Relaxed structures from a DFT study of cyclo[CH2CH2CH2CH2CH] adsorbed on Ir(211)

They can include metastable forms and reference structures, such as a clean host or a free molecule. Learned potentials proposed many of the starting structures, and made any amorphous part.

A slab (C5H9Ir72), relaxed in rev-vdW-DF2 with the first 36 atoms held:
86
Lattice="10.5678 0 0 -2.1136 10.3543 0 0 0 25" pbc="T T F"
Ir 9.511 0.863 6
Ir 7.397 2.589 6
Ir 5.284 4.314 6
Ir 3.17 6.04 6
Ir 1.057 7.766 6
Ir -1.057 9.492 6
Ir 3.523 0 6.788
Ir 1.409 1.726 6.788
Ir -0.705 3.451 6.788
Ir 7.75 5.177 6.788
Ir 5.636 6.903 6.788
Ir 3.523 8.629 6.788
Ir 5.988 0.863 7.575
Ir 3.875 2.589 7.575
Ir 1.761 4.314 7.575
Ir -0.352 6.04 7.575
Ir 8.102 7.766 7.575
Ir 5.988 9.492 7.575
Ir 0 0 8.363
Ir 8.454 1.726 8.363
Ir 6.341 3.451 8.363
Ir 4.227 5.177 8.363
Ir 2.114 6.903 8.363
Ir 0 8.629 8.363
Ir 2.466 0.863 9.151
Ir 0.352 2.589 9.151
Ir 8.806 4.314 9.151
Ir 6.693 6.04 9.151
Ir 4.579 7.766 9.151
Ir 2.466 9.492 9.151
Ir 7.045 0 9.938
Ir 4.932 1.726 9.938
Ir 2.818 3.451 9.938
Ir 0.705 5.177 9.938
Ir -1.409 6.903 9.938
Ir 7.045 8.629 9.938
Ir 9.492 0.846 10.719
Ir 7.381 2.571 10.717
Ir 5.27 4.297 10.72
Ir 3.155 6.023 10.72
Ir 1.041 7.745 10.717
Ir -1.071 9.469 10.72
Ir 1.384 1.696 11.454
Ir 9.843 3.429 11.453
Ir 7.729 5.153 11.458
Ir 5.617 6.878 11.456
Ir 3.502 8.603 11.456
Ir 1.39 10.331 11.453
Ir 5.998 0.864 12.257
Ir 3.876 2.6 12.252
Ir 1.767 4.323 12.254
Ir -0.36 6.053 12.268
Ir 8.108 7.778 12.279
Ir 6.004 9.499 12.264
Ir 8.458 1.728 13.149
Ir 4.226 5.177 13.147
Ir 0.005 8.638 13.141
Ir 8.448 10.347 13.137
Ir 6.34 3.453 13.151
Ir 2.114 6.905 13.151
Ir 2.458 0.854 13.774
Ir 0.343 2.575 13.774
Ir 8.796 4.286 13.772
Ir 6.677 6.027 13.781
Ir 4.569 7.755 13.78
Ir 2.444 9.478 13.774
Ir 4.869 1.655 14.498
Ir 2.756 3.377 14.502
Ir 0.653 5.092 14.497
Ir 9.132 6.821 14.511
Ir 4.846 10.301 14.493
Ir 6.96 8.546 14.559
H 0.303 0.248 16.089
H 9.14 6.881 16.461
H -0.172 8.902 16.492
C 7.231 9.07 16.582
H 6.301 9.612 16.836
C 8.477 9.915 16.9
H 6.79 6.963 17.173
C -0.965 8.913 17.254
C 8.915 7.54 17.378
C 7.418 7.819 17.453
H 10.354 0.193 17.776
H -1.268 6.907 18.191
H -0.485 9.187 18.206
H 7.159 8.089 18.498

A slab (C5H9Ir72), relaxed in rev-vdW-DF2 with the first 36 atoms held:
86
Lattice="10.5678 0 0 -2.1136 10.3543 0 0 0 25" pbc="T T F"
Ir 9.511 0.863 6
Ir 7.397 2.589 6
Ir 5.284 4.314 6
Ir 3.17 6.04 6
Ir 1.057 7.766 6
Ir -1.057 9.492 6
Ir 3.523 0 6.788
Ir 1.409 1.726 6.788
Ir -0.705 3.451 6.788
Ir 7.75 5.177 6.788
Ir 5.636 6.903 6.788
Ir 3.523 8.629 6.788
Ir 5.988 0.863 7.575
Ir 3.875 2.589 7.575
Ir 1.761 4.314 7.575
Ir -0.352 6.04 7.575
Ir 8.102 7.766 7.575
Ir 5.988 9.492 7.575
Ir 0 0 8.363
Ir 8.454 1.726 8.363
Ir 6.341 3.451 8.363
Ir 4.227 5.177 8.363
Ir 2.114 6.903 8.363
Ir 0 8.629 8.363
Ir 2.466 0.863 9.151
Ir 0.352 2.589 9.151
Ir 8.806 4.314 9.151
Ir 6.693 6.04 9.151
Ir 4.579 7.766 9.151
Ir 2.466 9.492 9.151
Ir 7.045 0 9.938
Ir 4.932 1.726 9.938
Ir 2.818 3.451 9.938
Ir 0.705 5.177 9.938
Ir -1.409 6.903 9.938
Ir 7.045 8.629 9.938
Ir 9.495 0.842 10.719
Ir 7.383 2.569 10.717
Ir 5.269 4.295 10.716
Ir 3.16 6.018 10.715
Ir 1.041 7.747 10.715
Ir -1.076 9.471 10.713
Ir 1.389 1.705 11.451
Ir 9.846 3.426 11.462
Ir 7.731 5.154 11.453
Ir 5.622 6.877 11.452
Ir 3.505 8.602 11.455
Ir 1.389 10.329 11.452
Ir 6 0.869 12.252
Ir 3.874 2.602 12.253
Ir 1.75 4.337 12.286
Ir -0.335 6.029 12.275
Ir 8.134 7.748 12.29
Ir 6.004 9.492 12.262
Ir 2.124 6.915 13.113
Ir 0.011 8.636 13.118
Ir -2.11 10.352 13.143
Ir 8.455 1.726 13.157
Ir 6.341 3.449 13.152
Ir 4.225 5.181 13.151
Ir 2.458 0.841 13.773
Ir 0.344 2.546 13.769
Ir 8.769 4.289 13.767
Ir 6.662 6.015 13.77
Ir 4.571 7.757 13.776
Ir 2.467 9.489 13.773
Ir 4.872 1.659 14.496
Ir 2.786 3.348 14.497
Ir 6.978 8.552 14.498
Ir 4.878 10.282 14.503
Ir 0.676 5.133 14.592
Ir 9.08 6.899 14.551
H 1.238 8.228 15.997
H 0.776 4.248 16.153
C -0.008 6.425 16.193
H -1.147 6.694 16.385
H 2.793 6.397 16.499
C 0.937 7.487 16.754
C 0.299 5.12 16.89
H -0.573 4.564 17.257
C 2.107 6.673 17.319
H 0.415 8.036 17.56
C 1.432 5.415 17.883
H 2.118 4.566 18.015
H 2.687 7.222 18.074
H 0.967 5.633 18.86

A slab (C5H9Ir72), relaxed in rev-vdW-DF2 with the first 36 atoms held:
86
Lattice="10.5678 0 0 -2.1136 10.3543 0 0 0 25" pbc="T T F"
Ir 9.511 0.863 6
Ir 7.397 2.589 6
Ir 5.284 4.314 6
Ir 3.17 6.04 6
Ir 1.057 7.766 6
Ir -1.057 9.492 6
Ir 3.523 0 6.788
Ir 1.409 1.726 6.788
Ir -0.705 3.451 6.788
Ir 7.75 5.177 6.788
Ir 5.636 6.903 6.788
Ir 3.523 8.629 6.788
Ir 5.988 0.863 7.575
Ir 3.875 2.589 7.575
Ir 1.761 4.314 7.575
Ir -0.352 6.04 7.575
Ir 8.102 7.766 7.575
Ir 5.988 9.492 7.575
Ir 0 0 8.363
Ir 8.454 1.726 8.363
Ir 6.341 3.451 8.363
Ir 4.227 5.177 8.363
Ir 2.114 6.903 8.363
Ir 0 8.629 8.363
Ir 2.466 0.863 9.151
Ir 0.352 2.589 9.151
Ir 8.806 4.314 9.151
Ir 6.693 6.04 9.151
Ir 4.579 7.766 9.151
Ir 2.466 9.492 9.151
Ir 7.045 0 9.938
Ir 4.932 1.726 9.938
Ir 2.818 3.451 9.938
Ir 0.705 5.177 9.938
Ir -1.409 6.903 9.938
Ir 7.045 8.629 9.938
Ir 9.496 0.842 10.716
Ir 7.382 2.567 10.72
Ir 5.265 4.297 10.72
Ir 3.154 6.023 10.716
Ir 1.043 7.748 10.72
Ir -1.071 9.474 10.72
Ir 1.388 1.701 11.454
Ir 9.843 3.427 11.454
Ir 7.724 5.146 11.455
Ir 5.616 6.879 11.454
Ir 3.502 8.602 11.456
Ir 1.389 10.33 11.456
Ir 5.995 0.871 12.271
Ir 3.89 2.596 12.264
Ir 1.767 4.318 12.253
Ir -0.351 6.05 12.252
Ir 8.109 7.772 12.255
Ir 5.981 9.503 12.266
Ir 0 0 13.149
Ir 8.46 1.732 13.138
Ir 6.332 3.443 13.144
Ir 4.227 5.181 13.15
Ir 0.001 8.629 13.148
Ir 2.111 6.904 13.151
Ir 2.453 0.852 13.78
Ir 0.332 2.573 13.774
Ir 8.795 4.303 13.775
Ir 6.682 6.022 13.775
Ir 4.566 7.74 13.773
Ir 2.454 9.483 13.782
Ir 2.732 3.397 14.492
Ir 0.641 5.104 14.497
Ir 9.096 6.827 14.502
Ir 6.992 8.541 14.495
Ir 4.911 10.274 14.511
Ir 4.857 1.648 14.554
H 7.43 2.698 16.233
H 7.314 0.235 16.417
C 5.257 2.315 16.508
H 4.831 3.332 16.548
C 6.717 2.292 16.965
H 3.646 0.882 17.069
C 6.97 0.833 17.337
H 3.293 9.651 17.427
C 4.562 1.335 17.476
C 5.63 0.281 17.861
H 6.8 2.914 17.881
H 7.823 0.685 18.017
H 4.25 1.912 18.367
H 5.671 0.148 18.952

A slab (C5H9Ir72), relaxed in rev-vdW-DF2 with the first 36 atoms held:
86
Lattice="10.5678 0 0 -2.1136 10.3543 0 0 0 25" pbc="T T F"
Ir 9.511 0.863 6
Ir 7.397 2.589 6
Ir 5.284 4.314 6
Ir 3.17 6.04 6
Ir 1.057 7.766 6
Ir -1.057 9.492 6
Ir 3.523 0 6.788
Ir 1.409 1.726 6.788
Ir -0.705 3.451 6.788
Ir 7.75 5.177 6.788
Ir 5.636 6.903 6.788
Ir 3.523 8.629 6.788
Ir 5.988 0.863 7.575
Ir 3.875 2.589 7.575
Ir 1.761 4.314 7.575
Ir -0.352 6.04 7.575
Ir 8.102 7.766 7.575
Ir 5.988 9.492 7.575
Ir 0 0 8.363
Ir 8.454 1.726 8.363
Ir 6.341 3.451 8.363
Ir 4.227 5.177 8.363
Ir 2.114 6.903 8.363
Ir 0 8.629 8.363
Ir 2.466 0.863 9.151
Ir 0.352 2.589 9.151
Ir 8.806 4.314 9.151
Ir 6.693 6.04 9.151
Ir 4.579 7.766 9.151
Ir 2.466 9.492 9.151
Ir 7.045 0 9.938
Ir 4.932 1.726 9.938
Ir 2.818 3.451 9.938
Ir 0.705 5.177 9.938
Ir -1.409 6.903 9.938
Ir 7.045 8.629 9.938
Ir 9.496 0.846 10.713
Ir 7.383 2.571 10.72
Ir 5.27 4.296 10.72
Ir 3.156 6.02 10.713
Ir 1.041 7.743 10.72
Ir -1.076 9.473 10.719
Ir 1.387 1.701 11.451
Ir 9.844 3.43 11.453
Ir 7.73 5.153 11.463
Ir 5.619 6.88 11.451
Ir 3.502 8.602 11.451
Ir 1.385 10.326 11.454
Ir 5.993 9.498 12.247
Ir 5.989 0.872 12.251
Ir 3.883 2.592 12.252
Ir 1.756 4.325 12.259
Ir -0.36 6.052 12.284
Ir 8.121 7.76 12.281
Ir 8.452 1.722 13.145
Ir 4.224 5.174 13.144
Ir 2.117 6.905 13.139
Ir -0.002 8.628 13.121
Ir 10.566 0.001 13.152
Ir 6.343 3.453 13.153
Ir 2.457 0.846 13.773
Ir 0.337 2.56 13.773
Ir 8.804 4.286 13.778
Ir 6.663 6.033 13.775
Ir 4.558 7.746 13.774
Ir 2.454 9.482 13.772
Ir 4.868 1.649 14.503
Ir 2.763 3.365 14.492
Ir 0.704 5.077 14.505
Ir 6.939 8.588 14.489
Ir 4.868 10.28 14.493
Ir 9.128 6.883 14.589
H 1.371 8.067 16.091
H 8.526 6.026 16.179
C -0.816 7.894 16.336
H -1.241 8.903 16.345
H 0.995 5.658 16.445
C 0.617 7.782 16.84
C 8.95 6.793 16.986
C 0.741 6.338 17.323
H 8.009 7.116 17.451
H 0.736 8.473 17.697
H -0.855 4.911 17.882
C -0.645 5.989 17.866
H 1.562 6.164 18.033
H -0.742 6.367 18.898

A slab (C5H9Ir72), relaxed in rev-vdW-DF2 with the first 36 atoms held:
86
Lattice="10.5678 0 0 -2.1136 10.3543 0 0 0 25" pbc="T T F"
Ir 9.511 0.863 6
Ir 7.397 2.589 6
Ir 5.284 4.314 6
Ir 3.17 6.04 6
Ir 1.057 7.766 6
Ir -1.057 9.492 6
Ir 3.523 0 6.788
Ir 1.409 1.726 6.788
Ir -0.705 3.451 6.788
Ir 7.75 5.177 6.788
Ir 5.636 6.903 6.788
Ir 3.523 8.629 6.788
Ir 5.988 0.863 7.575
Ir 3.875 2.589 7.575
Ir 1.761 4.314 7.575
Ir -0.352 6.04 7.575
Ir 8.102 7.766 7.575
Ir 5.988 9.492 7.575
Ir 0 0 8.363
Ir 8.454 1.726 8.363
Ir 6.341 3.451 8.363
Ir 4.227 5.177 8.363
Ir 2.114 6.903 8.363
Ir 0 8.629 8.363
Ir 2.466 0.863 9.151
Ir 0.352 2.589 9.151
Ir 8.806 4.314 9.151
Ir 6.693 6.04 9.151
Ir 4.579 7.766 9.151
Ir 2.466 9.492 9.151
Ir 7.045 0 9.938
Ir 4.932 1.726 9.938
Ir 2.818 3.451 9.938
Ir 0.705 5.177 9.938
Ir -1.409 6.903 9.938
Ir 7.045 8.629 9.938
Ir 9.494 0.844 10.718
Ir 7.377 2.571 10.714
Ir 5.269 4.296 10.719
Ir 3.156 6.022 10.721
Ir 1.042 7.748 10.717
Ir -1.068 9.47 10.72
Ir 1.386 1.695 11.456
Ir 9.842 3.426 11.456
Ir 7.729 5.153 11.455
Ir 5.617 6.878 11.455
Ir 3.5 8.604 11.453
Ir 1.391 10.33 11.455
Ir 6.003 0.859 12.27
Ir 3.879 2.596 12.258
Ir 1.769 4.318 12.252
Ir -0.35 6.047 12.253
Ir 8.107 7.781 12.262
Ir 5.999 9.498 12.26
Ir 8.457 1.734 13.121
Ir 6.341 3.455 13.148
Ir 4.227 5.179 13.148
Ir 8.448 10.345 13.139
Ir 2.113 6.903 13.152
Ir 0.005 8.63 13.154
Ir 2.449 0.851 13.777
Ir 0.343 2.578 13.777
Ir 8.795 4.295 13.776
Ir 6.688 6.028 13.783
Ir 4.567 7.749 13.774
Ir 2.452 9.476 13.775
Ir 4.858 1.659 14.5
Ir 2.755 3.377 14.503
Ir 0.644 5.103 14.498
Ir 9.121 6.813 14.496
Ir 6.964 8.559 14.55
Ir 4.863 10.316 14.523
H 7.764 0.486 16.16
C 7.327 9.312 16.466
H 8.418 9.461 16.493
H 9.32 1.161 16.637
C 8.717 0.257 16.808
H 6.574 7.291 17.064
C 6.84 8.263 17.506
H 4.732 8.786 17.623
C 8.143 0.059 18.214
H 7.664 8.068 18.215
C 5.652 8.93 18.215
H 7.309 0.739 18.439
H 8.945 0.25 18.95
H 5.471 8.522 19.219
